Relaxed structures: In0.375Al0.625As/InAs0.3125P0.6875 on InP(001)

Each layer is strained to the substrate's lattice, and an alloy is one quasirandom cell.

A superlattice of the two layers (Al15As33In33P15), relaxed in r2SCAN:
96
Lattice="8.3226 0 0 0 8.3226 0 0 0 35.2988" pbc="T T T"
Al 4.163 0.013 0.668
Al 4.171 4.151 0.672
Al 8.314 4.197 0.716
In 0.001 8.285 0.743
As 2.096 4.26 2.033
As 6.229 4.259 2.05
As 2.214 8.23 2.154
As 6.111 8.229 2.156
In 2.122 2.12 3.558
In 6.202 2.115 3.565
Al 2.126 6.207 3.552
Al 6.197 6.21 3.559
As 0.002 6.239 4.854
As 0.003 2.076 5.049
As 4.16 6.125 4.993
As 4.16 2.183 5.173
In 0.001 4.207 6.531
Al 4.161 4.194 6.538
In 0.002 8.27 6.531
In 4.161 8.276 6.539
As 2.19 4.178 8.006
As 6.134 4.178 8.005
As 2.08 8.316 8.122
As 6.244 8.316 8.121
Al 2.113 2.118 9.403
Al 6.21 2.118 9.404
Al 2.114 6.215 9.397
Al 6.209 6.214 9.398
As 0.001 2.198 10.711
As 0.001 6.126 10.662
As 4.161 2.084 10.835
As 4.16 6.244 10.787
In 0 8.297 12.135
Al 0.004 4.193 12.157
Al 4.158 4.194 12.173
Al 4.162 8.294 12.18
As 2.076 4.262 13.524
As 6.247 4.265 13.507
As 2.17 8.227 13.611
As 6.153 8.229 13.61
In 2.096 2.105 15.033
In 6.227 2.117 15.019
Al 2.09 6.222 15.029
Al 6.233 6.214 15.019
As 4.167 6.201 16.389
As 8.317 6.223 16.379
As 4.167 2.113 16.591
As 8.317 2.094 16.557
In 4.197 8.266 18.012
In 8.285 8.279 18.026
In 4.163 4.215 18.109
In 8.322 4.199 18.083
As 2.087 8.304 19.549
P 6.234 8.304 19.531
P 2.078 4.176 19.571
P 6.245 4.177 19.57
In 6.204 2.064 21.019
In 6.243 6.257 21.034
In 2.122 2.115 21.075
In 2.078 6.204 21.09
P 4.181 2.072 22.581
As 8.307 2.071 22.579
As 4.179 6.248 22.62
As 8.303 6.25 22.622
In 4.163 0.048 24.144
In 4.21 4.11 24.109
In 8.272 4.149 24.149
In -0.001 0.011 24.185
P 2.089 0.008 25.641
P 6.234 0.007 25.642
As 2.089 4.153 25.642
P 6.231 4.152 25.649
In 6.244 2.08 27.121
In 6.238 6.24 27.114
In 2.077 2.038 27.167
In 2.082 6.285 27.161
P 4.176 2.07 28.599
P 8.306 2.078 28.613
P 4.176 6.25 28.612
P 8.306 6.243 28.626
In 4.211 0.007 30.08
In 8.27 0.012 30.093
In 8.32 4.146 30.103
In 4.163 4.152 30.059
As 2.086 0.025 31.597
P 6.232 0.024 31.616
P 2.104 4.132 31.553
P 6.218 4.135 31.557
In 2.104 6.183 33.041
In 6.217 6.22 33.009
In 2.139 2.137 33.141
In 6.185 2.102 33.106
As 8.314 2.178 34.638
As 8.313 6.139 34.55
As 4.17 6.237 34.633
P 4.172 2.088 34.713
